Relaxed structures from a DFT study of the etch step (*O)2Si(OH)2 + H3PO4(g) → (*O)Si(OH)2(OPO(OH)2) + *OH (H3PO4 breaking the Si-O back bond; once the site has reacted with 1 H2O) on α-cristobalite SiO2(101) with 4.9 single silanols per nm²

They can include metastable forms and reference structures, such as a clean host or a free molecule. Learned potentials proposed many of the starting structures, and made any amorphous part.

A slab (H21O69PSi32), relaxed in r2SCAN+rVV10 with the first 40 atoms held:
123
Lattice="12.8567 0 0 -2.0524 12.6918 0 0 0 27.5" pbc="T T F"
H 7.08 2.814 6
H 3.353 5.987 6
H -0.375 9.16 6
H 8.755 12.333 6
H 1.73 0.184 6.474
H 10.859 3.357 6.474
H 7.132 6.53 6.474
H 3.405 9.703 6.474
O 5.86 1.102 7.332
O 2.133 4.275 7.332
O 11.262 7.448 7.332
O 7.535 10.621 7.332
Si 6.589 2.542 7.355
Si 2.862 5.715 7.355
Si -0.866 8.888 7.355
Si 8.264 12.061 7.355
Si 2.254 0.294 7.843
O 9.266 0.518 7.774
Si 11.383 3.467 7.843
O 5.539 3.691 7.774
Si 7.656 6.64 7.843
O 1.812 6.864 7.774
Si 3.929 9.813 7.843
O 10.942 10.037 7.774
O 0 2.816 7.898
O 9.129 5.989 7.898
O 5.402 9.162 7.898
O 1.675 12.335 7.898
Si 5.232 0.017 8.345
O 2.383 1.84 8.29
Si 1.505 3.19 8.345
O 11.512 5.013 8.29
Si 10.634 6.363 8.345
O 7.785 8.186 8.29
Si 6.907 9.536 8.345
O 4.058 11.358 8.29
O 7.806 2.577 8.414
O 4.078 5.75 8.414
O 0.351 8.923 8.414
O 9.48 12.096 8.414
Si 9.099 1.713 8.845
Si 5.379 4.891 8.848
Si 10.78 11.237 8.845
O 10.405 2.671 8.868
O 6.684 5.844 8.864
Si 1.654 8.065 8.85
O 2.954 9.022 8.862
O -0.78 12.199 8.864
O 5.245 0.672 9.818
O 1.554 3.832 9.826
O 10.631 6.995 9.837
O 6.906 10.229 9.802
O 8.894 1.095 10.327
O 5.21 4.296 10.34
O 1.5 7.474 10.345
O 10.604 10.62 10.326
Si 4.649 0.414 11.296
Si 1.022 3.64 11.332
O 5.848 8.347 11.26
Si 6.371 9.879 11.282
O 1.829 11.68 11.252
O 0.291 2.207 11.428
Si 10.124 6.804 11.355
O 9.38 5.371 11.464
O 3.615 1.59 11.707
O -0.012 4.823 11.688
O 11.08 0.64 11.764
Si 9.601 1.284 11.762
Si 5.818 4.429 11.833
Si 2.132 7.683 11.826
O 9.099 7.973 11.78
Si -1.625 10.821 11.805
O 5.132 10.761 11.809
H 5.008 11.727 11.811
O 7.298 3.771 11.926
O 3.614 7.054 11.929
O -0.183 10.123 11.942
O 9.743 2.858 12.114
O -1.415 12.393 12.12
O 2.247 9.245 12.199
O 5.923 0.383 12.289
Si 12.557 0.995 12.295
Si 8.806 4.151 12.333
O 5.969 5.966 12.282
Si 5.148 7.358 12.334
O 7.62 10.077 12.295
Si 1.329 10.567 12.315
O 2.234 3.709 12.396
O 11.378 6.872 12.368
Si 3.485 2.768 12.817
O 4.846 3.641 12.843
Si -0.186 6.003 12.786
Si 8.889 9.213 12.799
O 8.728 0.523 12.882
O 1.148 6.911 12.856
O 10.201 10.156 12.856
H 5.892 0.728 13.211
O 5.193 8.005 13.82
H 5.449 10.895 13.75
O 1.342 11.162 13.824
O 12.42 1.355 13.89
O 8.785 4.517 13.939
H 6.057 8.097 14.236
O 3.151 2.192 14.291
H 9.608 4.835 14.328
O -0.549 5.396 14.253
O 8.56 8.606 14.274
H 2.179 11.212 14.292
H 0.392 1.428 14.377
Si 6.746 12.59 14.374
O 5.756 11.339 14.557
H 11.023 0.123 14.66
H 3.923 1.793 14.727
O 5.792 1.289 14.775
H 0.165 5 14.757
O 8.241 12.204 14.842
H 7.737 3.701 15.003
H 8.555 9.254 14.984
O 8.264 1.104 15.393
P 6.874 1.77 15.661
O 7.145 3.305 15.69
O 6.477 1.447 17.152
H 7.054 1.861 17.802

A slab (H21O69PSi32), relaxed in r2SCAN+rVV10 with the first 40 atoms held:
123
Lattice="12.8567 0 0 -2.0524 12.6918 0 0 0 27.5" pbc="T T F"
H 7.08 2.814 6
H 3.353 5.987 6
H -0.375 9.16 6
H 8.755 12.333 6
H 1.73 0.184 6.474
H 10.859 3.357 6.474
H 7.132 6.53 6.474
H 3.405 9.703 6.474
O 5.86 1.102 7.332
O 2.133 4.275 7.332
O 11.262 7.448 7.332
O 7.535 10.621 7.332
Si 6.589 2.542 7.355
Si 2.862 5.715 7.355
Si -0.866 8.888 7.355
Si 8.264 12.061 7.355
Si 2.254 0.295 7.843
O 9.267 0.518 7.773
Si 11.383 3.467 7.843
O 5.539 3.691 7.773
Si 7.656 6.64 7.843
O 1.812 6.864 7.773
Si 3.929 9.813 7.843
O 10.941 10.037 7.773
O 0 2.816 7.898
O 9.129 5.989 7.898
O 5.402 9.162 7.898
O 1.675 12.335 7.898
Si 5.232 0.017 8.345
O 2.383 1.84 8.29
Si 1.505 3.19 8.345
O 11.512 5.013 8.29
Si 10.634 6.363 8.345
O 7.785 8.186 8.29
Si 6.907 9.536 8.345
O 4.058 11.358 8.29
O 7.806 2.577 8.414
O 4.078 5.75 8.414
O 0.351 8.923 8.414
O 9.481 12.096 8.414
Si 5.373 4.894 8.842
Si 9.1 1.721 8.855
O 10.411 2.665 8.868
O 6.68 5.842 8.863
Si 1.65 8.065 8.857
O 2.952 9.022 8.86
Si 10.78 11.239 8.86
O -0.772 12.192 8.863
O 5.276 0.637 9.834
O 1.56 3.781 9.843
O 10.691 6.992 9.83
O 6.957 10.164 9.825
O 5.117 4.31 10.319
O 8.843 1.179 10.364
O 1.46 7.507 10.358
O 10.582 10.713 10.377
H 5.264 11.824 11.005
O 9.137 5.366 11.16
O 5.517 8.436 11.234
Si 4.556 0.446 11.263
O 0.008 2.197 11.282
Si 0.866 3.577 11.278
Si 9.996 6.738 11.263
Si 6.263 9.869 11.252
O 1.794 11.689 11.291
O 3.459 1.614 11.512
O -0.104 4.829 11.543
O 5.146 11.021 11.524
O 9.016 7.981 11.579
Si 5.638 4.491 11.835
Si 9.326 1.433 11.897
Si 1.92 7.702 11.902
Si 11.027 10.911 11.925
O 7.106 3.838 11.964
O 10.768 0.739 12.083
O 3.396 7.091 12.127
O -0.339 10.347 12.153
O 9.508 2.998 12.273
Si 8.603 4.349 12.308
O 5.769 6.037 12.261
O 2.014 9.265 12.301
O 5.682 0.647 12.39
Si 12.296 1.155 12.379
O 11.114 6.658 12.433
Si 4.952 7.426 12.378
O 7.404 9.918 12.394
Si 1.219 10.662 12.414
O -1.773 12.475 12.356
O 1.975 3.511 12.462
Si 3.347 2.691 12.727
O 4.6 3.706 12.791
Si -0.365 5.866 12.768
O 0.861 6.921 12.837
Si 8.738 9.065 12.752
O 8.275 0.715 12.883
O 9.987 10.093 12.856
Si 6.811 0.524 13.526
O 8.668 5.137 13.714
O 5.15 8.111 13.836
O 12.398 1.836 13.873
H -0.215 2.773 13.948
H 4.902 11.03 13.896
O 1.405 11.353 13.878
O -0.436 5.008 14.133
O 8.413 8.291 14.142
H 3 1.063 14.243
O 3.387 1.943 14.17
H 8.65 7.354 14.184
H 6.051 8.153 14.181
H 2.293 11.333 14.258
O 4.593 11.824 14.346
H 9.219 4.749 14.444
O 6.586 1.739 14.604
H 11.609 4.835 14.647
H 5.682 2.073 14.681
H 11.071 1.615 14.896
O 10.241 1.526 15.432
O 10.244 4.082 15.481
H 7.708 2.333 15.693
P 9.813 2.839 16.17
O 8.289 2.675 16.423
O 10.439 2.848 17.616
H 10.169 2.099 18.158

A slab (H21O69PSi32), relaxed in r2SCAN+rVV10 with the first 40 atoms held:
123
Lattice="12.8567 0 0 -2.0524 12.6918 0 0 0 27.5" pbc="T T F"
H 7.08 2.814 6
H 3.353 5.987 6
H -0.375 9.16 6
H 8.755 12.333 6
H 1.73 0.184 6.474
H 10.859 3.357 6.474
H 7.132 6.53 6.474
H 3.405 9.703 6.474
O 5.86 1.102 7.332
O 2.133 4.275 7.332
O 11.262 7.448 7.332
O 7.535 10.621 7.332
Si 6.589 2.542 7.355
Si 2.862 5.715 7.355
Si -0.866 8.888 7.355
Si 8.264 12.061 7.355
Si 2.254 0.295 7.843
O 9.267 0.518 7.773
Si 11.383 3.467 7.843
O 5.539 3.691 7.773
Si 7.656 6.64 7.843
O 1.812 6.864 7.773
Si 3.929 9.813 7.843
O 10.941 10.037 7.773
O 0 2.816 7.898
O 9.129 5.989 7.898
O 5.402 9.162 7.898
O 1.675 12.335 7.898
Si 5.232 0.017 8.345
O 2.383 1.84 8.29
Si 1.505 3.19 8.345
O 11.512 5.013 8.29
Si 10.634 6.363 8.345
O 7.785 8.186 8.29
Si 6.907 9.536 8.345
O 4.058 11.358 8.29
O 7.806 2.577 8.414
O 4.078 5.75 8.414
O 0.351 8.923 8.414
O 9.481 12.096 8.414
Si 5.37 4.891 8.849
Si 9.106 1.723 8.852
O 10.411 2.671 8.867
O 6.679 5.838 8.866
Si 1.652 8.067 8.854
O 2.953 9.024 8.859
Si 10.78 11.235 8.853
O -0.775 12.194 8.863
O 5.305 0.642 9.832
O 1.493 3.827 9.827
O 10.683 6.999 9.826
O 6.946 10.153 9.831
O 5.101 4.303 10.332
O 10.59 10.65 10.346
O 8.902 1.17 10.362
O 1.475 7.516 10.357
H 5.257 11.798 11.047
O 9.133 5.383 11.174
Si 4.567 0.458 11.25
O 0.072 2.218 11.338
Si 0.854 3.642 11.295
Si 9.986 6.761 11.26
O 5.566 8.396 11.271
Si 6.266 9.854 11.266
O 1.79 11.709 11.26
O 3.468 1.628 11.465
O 5.122 10.979 11.536
O -0.147 4.848 11.64
O 8.993 7.999 11.563
Si 5.632 4.447 11.85
Si 9.37 1.438 11.896
Si 1.941 7.732 11.896
Si 11.061 10.868 11.881
O 7.113 3.822 11.958
O 10.821 0.781 12.146
O 3.404 7.097 12.134
O -0.306 10.301 12.12
O -1.707 12.445 12.225
O 9.517 3.005 12.266
Si 8.608 4.35 12.309
O 5.731 5.982 12.313
O 2.075 9.299 12.281
O 5.665 0.654 12.411
Si 12.375 1.12 12.383
O 2.058 3.658 12.381
O 11.101 6.723 12.427
Si 4.961 7.402 12.409
O 7.418 9.95 12.398
Si 1.241 10.67 12.383
Si 3.304 2.685 12.687
Si 8.746 9.083 12.743
O 8.29 0.69 12.827
O 4.662 3.578 12.835
Si -0.376 5.954 12.821
O 0.858 6.999 12.828
O 10.014 10.092 12.838
Si 6.838 0.585 13.517
O 8.649 5.111 13.73
O 1.419 11.395 13.838
O 12.532 1.683 13.917
O 5.164 8.076 13.869
H 3.172 0.952 14.123
O 2.957 1.893 14.066
O 8.421 8.314 14.137
H 5.045 11.146 14.075
H 0.564 1.897 14.232
H 6.032 2.547 14.227
H 8.703 7.392 14.205
H 6.069 8.124 14.205
O -0.434 5.304 14.282
H 2.278 11.296 14.267
H 9.228 4.729 14.444
O 4.637 11.945 14.424
O 6.633 1.855 14.535
H 11.648 4.836 14.644
H 11.197 1.573 14.914
O 10.328 1.499 15.385
O 10.262 4.064 15.456
H 7.785 2.341 15.701
P 9.898 2.791 16.142
O 8.387 2.598 16.442
O 10.575 2.71 17.565
H 10.846 3.575 17.888

A slab (H21O69PSi32), relaxed in r2SCAN+rVV10 with the first 40 atoms held:
123
Lattice="12.8567 0 0 -2.0524 12.6918 0 0 0 27.5" pbc="T T F"
H 7.08 2.814 6
H 3.353 5.987 6
H -0.375 9.16 6
H 8.755 12.333 6
H 1.73 0.184 6.474
H 10.859 3.357 6.474
H 7.132 6.53 6.474
H 3.405 9.703 6.474
O 5.86 1.102 7.332
O 2.133 4.275 7.332
O 11.262 7.448 7.332
O 7.535 10.621 7.332
Si 6.589 2.542 7.355
Si 2.862 5.715 7.355
Si -0.866 8.888 7.355
Si 8.264 12.061 7.355
Si 2.254 0.295 7.843
O 9.267 0.518 7.773
Si 11.383 3.467 7.843
O 5.539 3.691 7.773
Si 7.656 6.64 7.843
O 1.812 6.864 7.773
Si 3.929 9.813 7.843
O 10.941 10.037 7.773
O 0 2.816 7.898
O 9.129 5.989 7.898
O 5.402 9.162 7.898
O 1.675 12.335 7.898
Si 5.232 0.017 8.345
O 2.383 1.84 8.29
Si 1.505 3.19 8.345
O 11.512 5.013 8.29
Si 10.634 6.363 8.345
O 7.785 8.186 8.29
Si 6.907 9.536 8.345
O 4.058 11.358 8.29
O 7.806 2.577 8.414
O 4.078 5.75 8.414
O 0.351 8.923 8.414
O 9.481 12.096 8.414
Si 5.376 4.892 8.848
Si 1.65 8.064 8.848
Si 10.782 11.235 8.849
Si 9.103 1.717 8.863
O 10.407 2.67 8.864
O 6.681 5.843 8.862
O 2.953 9.03 8.871
O -0.775 12.195 8.865
O 5.239 0.678 9.811
O 1.491 3.83 9.827
O 10.675 7.006 9.822
O 6.925 10.177 9.823
O 5.159 4.309 10.334
O 1.472 7.476 10.335
O 10.615 10.629 10.336
O 8.923 1.166 10.384
O 5.682 8.318 11.199
Si 4.603 0.507 11.279
O -0.01 2.248 11.293
Si 0.826 3.643 11.283
O 9.153 5.45 11.274
Si 10.015 6.82 11.279
Si 6.29 9.819 11.261
H 4.222 10.648 11.286
O 1.928 11.707 11.361
O 3.461 1.619 11.558
O -0.153 4.872 11.633
O 9.036 8.069 11.578
O 5.09 10.852 11.654
Si 9.387 1.452 11.908
Si 5.684 4.443 11.859
Si 2.001 7.701 11.85
Si -1.742 10.885 11.856
O 7.162 3.807 11.994
O 3.473 7.069 12.034
O -0.251 10.318 12.096
O -1.664 12.473 12.14
O 10.83 0.785 12.236
O 9.582 3.025 12.217
O 2.147 9.278 12.178
O 5.779 0.755 12.333
Si 8.652 4.351 12.347
O 5.82 5.976 12.327
Si 12.401 1.124 12.362
O 1.996 3.608 12.396
O 11.171 6.819 12.408
Si 5.024 7.375 12.357
O 7.443 10.01 12.376
Si 1.299 10.636 12.415
Si 3.315 2.743 12.729
Si 8.779 9.162 12.745
O 4.633 3.664 12.8
Si -0.338 5.998 12.799
O 0.941 6.988 12.827
O 10.057 10.159 12.842
O 8.357 0.79 12.984
Si 6.82 0.583 13.547
H 4.849 11.082 13.625
O 8.784 5.043 13.802
O 5.149 8.115 13.792
O -0.145 1.667 13.887
O 1.452 11.183 13.928
H 0.788 1.742 14.146
O 2.992 2.062 14.17
H 6.029 8.191 14.181
O 8.436 8.43 14.153
O 4.603 11.803 14.222
O -0.433 5.37 14.275
H 8.843 7.575 14.328
H 2.349 11.263 14.28
H 9.419 0.668 14.529
H 11.68 4.817 14.54
H 8.658 4.435 14.563
O 6.433 1.671 14.662
H 3.736 1.762 14.702
H 11.708 2.482 14.792
H 7.126 2.205 15.1
O 11.056 3.047 15.305
O 9.848 0.827 15.394
O 8.554 3.057 15.607
P 9.801 2.316 15.893
O 10.003 2.2 17.447
H 10.784 1.707 17.719

A slab (H21O69PSi32), relaxed in r2SCAN+rVV10 with the first 40 atoms held:
123
Lattice="12.8567 0 0 -2.0524 12.6918 0 0 0 27.5" pbc="T T F"
H 7.08 2.814 6
H 3.353 5.987 6
H -0.375 9.16 6
H 8.755 12.333 6
H 1.73 0.184 6.474
H 10.859 3.357 6.474
H 7.132 6.53 6.474
H 3.405 9.703 6.474
O 5.86 1.102 7.332
O 2.133 4.275 7.332
O 11.262 7.448 7.332
O 7.535 10.621 7.332
Si 6.589 2.542 7.355
Si 2.862 5.715 7.355
Si -0.866 8.888 7.355
Si 8.264 12.061 7.355
Si 2.254 0.295 7.843
O 9.267 0.518 7.773
Si 11.383 3.467 7.843
O 5.539 3.691 7.773
Si 7.656 6.64 7.843
O 1.812 6.864 7.773
Si 3.929 9.813 7.843
O 10.941 10.037 7.773
O 0 2.816 7.898
O 9.129 5.989 7.898
O 5.402 9.162 7.898
O 1.675 12.335 7.898
Si 5.232 0.017 8.345
O 2.383 1.84 8.29
Si 1.505 3.19 8.345
O 11.512 5.013 8.29
Si 10.634 6.363 8.345
O 7.785 8.186 8.29
Si 6.907 9.536 8.345
O 4.058 11.358 8.29
O 7.806 2.577 8.414
O 4.078 5.75 8.414
O 0.351 8.923 8.414
O 9.481 12.096 8.414
Si 5.382 4.895 8.848
Si 9.101 1.712 8.858
O 10.403 2.668 8.865
O 6.68 5.853 8.859
Si 1.65 8.064 8.853
O 2.952 9.021 8.86
Si 10.783 11.238 8.851
O -0.774 12.196 8.861
O 5.243 0.662 9.821
O 1.507 3.839 9.823
O 10.629 7.034 9.814
O 6.971 10.184 9.815
O 5.228 4.317 10.343
O 1.454 7.485 10.347
O 10.616 10.662 10.35
O 8.894 1.093 10.357
H 5.32 11.999 10.946
Si 6.233 9.995 11.232
Si 4.559 0.587 11.283
O -0.095 2.321 11.254
Si 0.791 3.676 11.256
O 9.055 5.586 11.324
Si 9.944 6.936 11.265
O 5.447 8.589 11.274
O 5.149 11.185 11.435
O 1.789 11.843 11.427
O 3.49 1.787 11.496
O -0.169 4.945 11.542
O 9.002 8.209 11.564
Si 9.357 1.492 11.873
Si 5.657 4.597 11.88
Si 1.923 7.758 11.877
Si -1.776 10.987 11.87
O 9.523 3.091 11.954
O 3.387 7.134 12.136
O -1.7 12.575 12.121
O 10.791 0.85 12.246
O 7.114 3.975 12.208
O 5.79 6.17 12.197
O 2.041 9.335 12.172
O -0.315 10.394 12.18
O 5.743 0.852 12.33
Si 8.66 4.398 12.341
Si 12.362 1.226 12.386
O 1.917 3.647 12.418
O 11.115 6.912 12.382
Si 4.931 7.521 12.387
O 7.358 10.082 12.395
Si 1.246 10.712 12.458
Si 3.302 2.859 12.711
Si -0.421 6.033 12.715
Si 8.729 9.293 12.742
O 4.542 3.889 12.797
O 0.853 7.017 12.846
O 8.3 0.898 12.947
O 9.99 10.297 12.851
Si 6.78 0.676 13.546
H 4.9 11.158 13.669
O -0.167 1.827 13.857
O 9.007 4.833 13.883
O 5.11 8.154 13.867
H 9.919 5.145 14.018
O 1.438 11.197 13.987
O 3.11 2.123 14.143
O -0.835 5.288 14.106
H 0.72 1.679 14.206
H 6.001 8.214 14.23
O 8.408 8.576 14.164
O 4.603 11.889 14.22
H -0.456 4.428 14.32
H 2.339 11.319 14.311
H 9.707 0.133 14.416
H 3.917 1.948 14.643
O 6.37 1.767 14.652
H 9.13 8.25 14.704
H 9.447 3.354 14.898
O 10.106 2.652 15.071
O 10.051 0.181 15.321
H 6.956 1.786 15.448
P 9.645 1.51 16.054
O 8.249 1.65 16.509
O 10.687 1.491 17.239
H 10.26 1.698 18.077
